Relaxed structures from a DFT study of gaseous ZnEt(vinyl); name: ethyl(vinyl)zinc

They can include metastable forms and fragments. An ion may have rearranged or come apart. Learned potentials proposed many of the starting structures.

The neutral form of ZnEt(vinyl) (4 C, 8 H and 1 Zn atoms, singlet), relaxed in ωB97X-D3(BJ):
13
pbc="F F F"
Zn -0.513 0.023 0.339
C 1.326 1.581 -1.362
C 0.65 1.556 0.019
H 1.973 2.466 -1.492
H 1.961 0.693 -1.525
H 0.588 1.599 -2.181
H 0.057 2.477 0.162
H 1.419 1.581 0.813
C -1.176 -2.648 1.225
C -1.635 -1.518 0.663
H -0.13 -2.769 1.538
H -1.818 -3.521 1.408
H -2.702 -1.519 0.393

The cation of ZnEt(vinyl) (4 C, 8 H and 1 Zn atoms, charge +1, doublet), relaxed in ωB97X-D3(BJ):
13
pbc="F F F"
Zn -0.524 0.01 0.374
C 1.324 1.545 -1.371
C 0.754 1.697 -0.007
H 1.976 2.434 -1.535
H 1.978 0.667 -1.481
H 0.569 1.574 -2.171
H -0.032 2.454 0.153
H 1.413 1.527 0.86
C -1.163 -2.654 1.212
C -1.652 -1.532 0.684
H -0.116 -2.793 1.501
H -1.824 -3.515 1.38
H -2.704 -1.413 0.4

The anion of ZnEt(vinyl) (4 C, 8 H and 1 Zn atoms, charge -1, doublet), relaxed in ωB97X-D3(BJ):
13
pbc="F F F"
Zn 0.12 -0.594 -0.057
C 1.671 1.788 -1.202
C 0.374 1.367 -0.504
H 1.734 2.877 -1.407
H 2.556 1.518 -0.599
H 1.794 1.267 -2.168
H -0.499 1.668 -1.12
H 0.264 1.922 0.45
C -1.39 -2.688 1.526
C -1.438 -1.583 0.76
H -0.438 -3.192 1.748
H -2.284 -3.16 1.968
H -2.463 -1.19 0.606
